Relaxed structures: P21/m V2O5(001) on C2/m As2Te3(001)

4 cells of V2O5(001) on 3 of As2Te3(001), with [120] along [1-30]; the film is strained by +3.2% and −3.5% in the plane and −0.1% along its normal. The learned potential PET-MAD placed the film on the substrate, for up to three pairs of terminations. DFT then relaxed up to 6 Å on each side of the interface, with the rest of the substrate held and the rest of the film rigid, and the same atoms of each slab alone.

The interface (36 As, 120 O, 54 Te and 48 V atoms), relaxed in r2SCAN+rVV10:
258
Lattice="-6.0325 -7.3267 0 6.0325 -7.3267 0 0 0 64" pbc="T T F"
As -1.996 -7.676 6.502
As 2.025 -7.676 6.502
As 0.014 -0.349 6.502
Te 0.003 -12.551 7.349
Te -2.008 -5.224 7.349
Te 2.014 -5.224 7.349
Te -4.007 -8.746 7.939
Te 0.014 -8.746 7.939
Te 4.036 -8.746 7.939
As -4.025 -6.027 9.318
As -0.003 -6.027 9.318
As 4.018 -6.027 9.318
Te -2.01 -10.848 10.415
Te 2.012 -10.848 10.415
Te 0.001 -3.521 10.415
Te -0.002 -14.357 11.071
Te -2.012 -7.03 11.071
Te 2.009 -7.03 11.071
As 0 -11.829 12.167
As -2.011 -4.503 12.167
As 2.011 -4.503 12.167
Te -4.022 -9.211 13.627
Te 0 -9.211 13.627
Te 4.022 -9.211 13.627
Te -4.022 -5.407 14.098
Te 0 -5.407 14.098
Te 4.022 -5.407 14.098
As -2.011 -10.3 15.124
As 2.011 -10.3 15.124
As 0 -2.974 15.124
As 0 -14.109 16.378
As -2.011 -6.782 16.378
As 2.011 -6.782 16.378
Te 0 -11.675 17.405
Te -2.011 -4.349 17.405
Te 2.011 -4.349 17.405
Te -4.022 -7.872 17.876
Te 0 -7.872 17.876
Te 4.022 -7.872 17.876
As -4.022 -5.253 19.336
As 0 -5.253 19.336
As 4.022 -5.253 19.336
Te -2.011 -10.048 20.422
Te 2.011 -10.048 20.422
Te 0 -2.721 20.422
Te 0 -13.552 21.071
Te -2.011 -6.225 21.071
Te 2.011 -6.225 21.071
As 0 -11.02 22.157
As -2.011 -3.693 22.157
As 2.011 -3.693 22.157
Te -4.022 -8.401 23.616
Te 0 -8.401 23.616
Te 4.022 -8.401 23.616
Te -2.011 -11.924 24.088
Te 2.011 -11.924 24.088
Te 0 -4.597 24.088
As -2.011 -9.491 25.114
As 2.011 -9.491 25.114
As 0 -2.164 25.114
As 0 -13.299 26.368
As -2.011 -5.972 26.368
As 2.011 -5.972 26.368
Te 0 -10.866 27.395
Te -2.011 -3.539 27.395
Te 2.011 -3.539 27.395
Te -4.022 -7.062 27.866
Te 0 -7.062 27.866
Te 4.022 -7.062 27.866
As -2.011 -11.77 29.326
As 2.011 -11.77 29.326
As 0 -4.443 29.326
Te -1.947 -9.23 30.34
Te 2.018 -9.24 30.414
Te -0.064 -1.908 30.356
Te -0.019 -12.78 31.015
Te -1.997 -5.449 31.021
Te 2.014 -5.439 31.032
As 0.003 -10.257 32.146
As 2.01 -2.911 32.107
As -2.023 -2.929 32.166
Te -4.04 -7.536 33.239
Te 0.02 -7.622 33.471
Te 4.013 -7.625 33.517
Te -2.093 -11.023 33.995
Te 0.101 -3.691 34.008
Te 2.001 -11.086 34.135
As -2.121 -8.532 34.848
As 0.116 -1.218 34.905
As 2.001 -8.643 35.042
O 4.919 -6.257 36.523
O -1.109 -6.249 36.523
O -1.297 -2.582 36.508
O -0.906 -9.922 36.621
O -3.331 -9.905 37.888
O 2.658 -6.252 37.92
O -3.372 -6.242 37.92
O 2.608 -9.909 37.954
V -1.538 -6.264 38.045
V 4.489 -6.268 38.044
V -1.511 -9.94 38.103
V -1.609 -2.608 38.075
O -1.548 -11.756 38.598
O -1.546 -8.076 38.59
O 4.468 -8.089 38.589
O -1.565 -4.414 38.593
O 0.257 -2.579 38.806
O 0.242 -13.581 38.876
O 0.242 -6.236 38.879
O 0.224 -9.908 38.987
V -4.255 -6.243 39.422
V 1.777 -6.229 39.425
V 1.778 -2.572 39.388
V 1.767 -9.9 39.492
O 2.065 -11.741 39.825
O -3.966 -8.077 39.788
O 2.064 -8.066 39.823
O 2.067 -4.403 39.789
O -2.196 -9.916 40.211
O 3.836 -9.916 40.226
O -2.202 -6.255 40.231
O 3.831 -6.25 40.231
V -1.915 -11.758 40.648
V -1.915 -8.087 40.644
V 4.114 -8.083 40.648
V -1.919 -4.435 40.651
O -0.377 -11.753 41.19
O -0.377 -8.086 41.188
O -0.377 -4.428 41.179
O -0.377 -0.759 41.177
O 1.398 -2.567 41.444
O 1.423 -9.894 41.495
O -4.621 -6.239 41.47
O 1.411 -6.221 41.471
V 1.39 -11.678 42.033
V -4.65 -8.008 42.028
V 1.388 -7.99 42.031
V 1.382 -4.33 42.027
O -2.807 -8.102 42.106
O 3.234 -8.085 42.118
O -2.797 -4.432 42.122
O 3.225 -4.414 42.109
O 1.016 -11.633 43.545
O -1.17 -10.009 43.474
O -5.017 -7.969 43.545
O 1.016 -7.969 43.545
O -1.17 -6.346 43.474
O 4.863 -6.346 43.474
O 1.016 -4.306 43.545
O -1.17 -2.683 43.474
O -3.342 -9.883 44.913
O 2.69 -9.883 44.913
O -3.342 -6.22 44.913
O 2.69 -6.22 44.913
V -1.518 -9.981 45.011
V -1.518 -6.318 45.011
V 4.514 -6.318 45.011
V -1.518 -2.654 45.011
O -1.52 -11.727 45.585
O -1.52 -8.064 45.585
O 4.512 -8.064 45.585
O -1.52 -4.401 45.585
O 0.275 -13.479 45.806
O 0.276 -9.816 45.806
O 0.276 -6.152 45.806
O 0.276 -2.489 45.806
V 1.786 -9.953 46.39
V -4.246 -6.289 46.39
V 1.786 -6.289 46.39
V 1.786 -2.626 46.39
O 2.059 -11.734 46.793
O -3.973 -8.071 46.793
O 2.059 -8.071 46.793
O 2.059 -4.408 46.793
O -2.176 -9.906 47.214
O 3.857 -9.906 47.214
O -2.176 -6.243 47.214
O 3.857 -6.243 47.214
V -1.906 -11.686 47.618
V -1.906 -8.023 47.618
V 4.127 -8.023 47.618
V -1.906 -4.359 47.618
O -0.393 -11.829 48.203
O -0.393 -8.165 48.203
O -0.393 -4.502 48.203
O -0.393 -0.839 48.203
O 1.407 -9.915 48.421
O -4.625 -6.252 48.421
O 1.407 -6.252 48.421
O 1.407 -2.588 48.421
V 1.398 -11.663 48.996
V -4.634 -7.999 48.996
V 1.398 -7.999 48.996
V 1.398 -4.336 48.996
O -2.809 -8.095 49.096
O 3.223 -8.095 49.096
O -2.809 -4.432 49.096
O 3.223 -4.432 49.096
O 1.051 -11.633 50.531
O -1.134 -10.009 50.461
O -4.981 -7.969 50.531
O 1.051 -7.969 50.531
O -1.134 -6.346 50.461
O 4.898 -6.346 50.461
O 1.052 -4.306 50.531
O -1.134 -2.683 50.461
O -3.306 -9.883 51.9
O 2.726 -9.883 51.9
O -3.306 -6.22 51.9
O 2.726 -6.22 51.9
V -1.463 -10.023 51.989
V -1.463 -6.359 51.989
V 4.569 -6.359 51.989
V -1.463 -2.696 51.989
O -1.492 -11.736 52.529
O -1.492 -8.073 52.529
O 4.541 -8.073 52.529
O -1.492 -4.41 52.529
O 0.297 -13.523 52.841
O 0.297 -9.859 52.841
O 0.297 -6.196 52.841
O 0.297 -2.533 52.841
V 1.841 -9.855 53.357
V -4.191 -6.192 53.357
V 1.841 -6.192 53.357
V 1.841 -2.529 53.357
O 2.113 -11.701 53.773
O -3.92 -8.038 53.773
O 2.113 -8.038 53.773
O 2.113 -4.375 53.773
O -2.16 -9.895 54.217
O 3.872 -9.895 54.217
O -2.16 -6.232 54.217
O 3.872 -6.232 54.217
V -1.909 -11.749 54.644
V -1.909 -8.086 54.644
V 4.123 -8.086 54.644
V -1.909 -4.422 54.644
O -0.354 -11.737 55.147
O -0.354 -8.073 55.147
O -0.354 -4.41 55.147
O -0.354 -0.747 55.147
O 1.442 -9.855 55.44
O -4.59 -6.192 55.44
O 1.442 -6.192 55.44
O 1.442 -2.528 55.44
V 1.394 -11.561 55.996
V -4.638 -7.898 55.996
V 1.395 -7.898 55.996
V 1.394 -4.234 55.996
O -2.77 -8.073 56.112
O 3.263 -8.073 56.112
O -2.77 -4.409 56.112
O 3.263 -4.409 56.112
O 0.97 -11.523 57.492
O -5.063 -7.86 57.492
O 0.969 -7.86 57.492
O 0.969 -4.196 57.492

The strained slab of P21/m V2O5(001) alone (120 O and 48 V atoms), relaxed in r2SCAN+rVV10:
168
Lattice="-6.0325 -7.3267 0 6.0325 -7.3267 0 0 0 34.56" pbc="T T F"
O -1.079 -9.786 6.81
O -1.079 -6.123 6.81
O 4.954 -6.123 6.81
O -1.079 -2.459 6.811
O -3.362 -9.865 8.195
O 2.67 -9.865 8.195
O -3.362 -6.202 8.195
O 2.67 -6.202 8.195
V -1.505 -9.784 8.307
V -1.505 -6.12 8.307
V 4.528 -6.12 8.307
V -1.505 -2.457 8.307
O -1.533 -11.686 8.86
O -1.533 -8.022 8.86
O 4.499 -8.022 8.86
O -1.533 -4.359 8.86
O 0.258 -13.54 9.16
O 0.258 -9.876 9.16
O 0.258 -6.213 9.16
O 0.258 -2.55 9.16
V 1.807 -9.88 9.675
V -4.225 -6.216 9.675
V 1.807 -6.216 9.675
V 1.807 -2.553 9.675
O 2.079 -11.692 10.091
O -3.953 -8.029 10.091
O 2.079 -8.028 10.091
O 2.079 -4.365 10.091
O -2.194 -9.868 10.509
O 3.838 -9.868 10.509
O -2.194 -6.205 10.509
O 3.838 -6.205 10.509
V -1.913 -11.723 10.928
V -1.913 -8.06 10.928
V 4.12 -8.06 10.928
V -1.913 -4.397 10.928
O -0.37 -11.713 11.46
O -0.37 -8.05 11.46
O -0.37 -4.387 11.459
O -0.37 -0.723 11.46
O 1.423 -9.842 11.75
O -4.61 -6.179 11.75
O 1.423 -6.179 11.75
O 1.423 -2.516 11.75
V 1.392 -11.568 12.302
V -4.64 -7.905 12.302
V 1.392 -7.905 12.302
V 1.392 -4.242 12.302
O -2.795 -8.04 12.396
O 3.238 -8.04 12.396
O -2.795 -4.377 12.396
O 3.238 -4.377 12.396
O -1.167 -9.925 13.749
O -1.167 -6.261 13.749
O 4.865 -6.261 13.749
O -1.167 -2.598 13.749
O 1.018 -11.548 13.819
O -5.014 -7.885 13.819
O 1.018 -7.885 13.819
O 1.018 -4.221 13.819
O -3.339 -9.798 15.187
O 2.693 -9.798 15.187
O -3.339 -6.135 15.187
O 2.693 -6.135 15.187
V -1.515 -9.896 15.286
V -1.515 -6.233 15.286
V 4.517 -6.233 15.286
V -1.515 -2.57 15.286
O -1.518 -11.643 15.86
O -1.518 -7.979 15.86
O 4.515 -7.979 15.86
O -1.518 -4.316 15.86
O 0.278 -13.394 16.08
O 0.278 -9.731 16.08
O 0.278 -6.068 16.08
O 0.278 -2.404 16.08
V 1.789 -9.868 16.664
V -4.243 -6.205 16.664
V 1.789 -6.205 16.664
V 1.789 -2.541 16.664
O 2.062 -11.649 17.067
O -3.97 -7.986 17.067
O 2.062 -7.986 17.067
O 2.062 -4.323 17.067
O -2.173 -9.821 17.488
O 3.859 -9.821 17.488
O -2.173 -6.158 17.488
O 3.859 -6.158 17.488
V -1.903 -11.601 17.893
V -1.903 -7.938 17.893
V 4.13 -7.938 17.893
V -1.903 -4.274 17.893
O -0.39 -11.744 18.477
O -0.39 -8.081 18.477
O -0.39 -4.417 18.477
O -0.39 -0.754 18.477
O 1.41 -9.83 18.695
O -4.622 -6.167 18.695
O 1.41 -6.167 18.695
O 1.41 -2.504 18.695
V 1.401 -11.578 19.27
V -4.631 -7.915 19.27
V 1.401 -7.914 19.27
V 1.401 -4.251 19.27
O -2.806 -8.011 19.37
O 3.226 -8.011 19.37
O -2.806 -4.347 19.37
O 3.226 -4.347 19.37
O -1.131 -9.925 20.735
O -1.131 -6.261 20.735
O 4.901 -6.261 20.735
O -1.131 -2.598 20.735
O 1.054 -11.548 20.806
O -4.978 -7.885 20.806
O 1.054 -7.885 20.806
O 1.054 -4.221 20.806
O -3.303 -9.798 22.174
O 2.729 -9.798 22.174
O -3.303 -6.135 22.174
O 2.729 -6.135 22.174
V -1.461 -9.938 22.263
V -1.461 -6.274 22.263
V 4.572 -6.274 22.263
V -1.461 -2.611 22.263
O -1.489 -11.652 22.803
O -1.489 -7.988 22.803
O 4.543 -7.988 22.803
O -1.489 -4.325 22.803
O 0.299 -13.438 23.115
O 0.3 -9.775 23.115
O 0.299 -6.111 23.115
O 0.299 -2.448 23.115
V 1.844 -9.771 23.631
V -4.189 -6.107 23.631
V 1.844 -6.107 23.631
V 1.844 -2.444 23.631
O 2.115 -11.616 24.048
O -3.917 -7.953 24.048
O 2.115 -7.953 24.048
O 2.115 -4.29 24.048
O -2.157 -9.81 24.492
O 3.875 -9.81 24.492
O -2.157 -6.147 24.492
O 3.875 -6.147 24.492
V -1.906 -11.664 24.918
V -1.906 -8.001 24.918
V 4.126 -8.001 24.918
V -1.906 -4.338 24.918
O -0.352 -11.652 25.421
O -0.352 -7.989 25.421
O -0.352 -4.325 25.421
O -0.352 -0.662 25.421
O 1.445 -9.77 25.714
O -4.587 -6.107 25.714
O 1.445 -6.107 25.714
O 1.445 -2.443 25.714
V 1.397 -11.476 26.27
V -4.635 -7.813 26.27
V 1.397 -7.813 26.27
V 1.397 -4.15 26.27
O -2.767 -7.988 26.386
O 3.266 -7.988 26.386
O -2.767 -4.324 26.386
O 3.266 -4.324 26.386
O 0.972 -11.438 27.766
O -5.06 -7.775 27.766
O 0.972 -7.775 27.766
O 0.972 -4.112 27.766
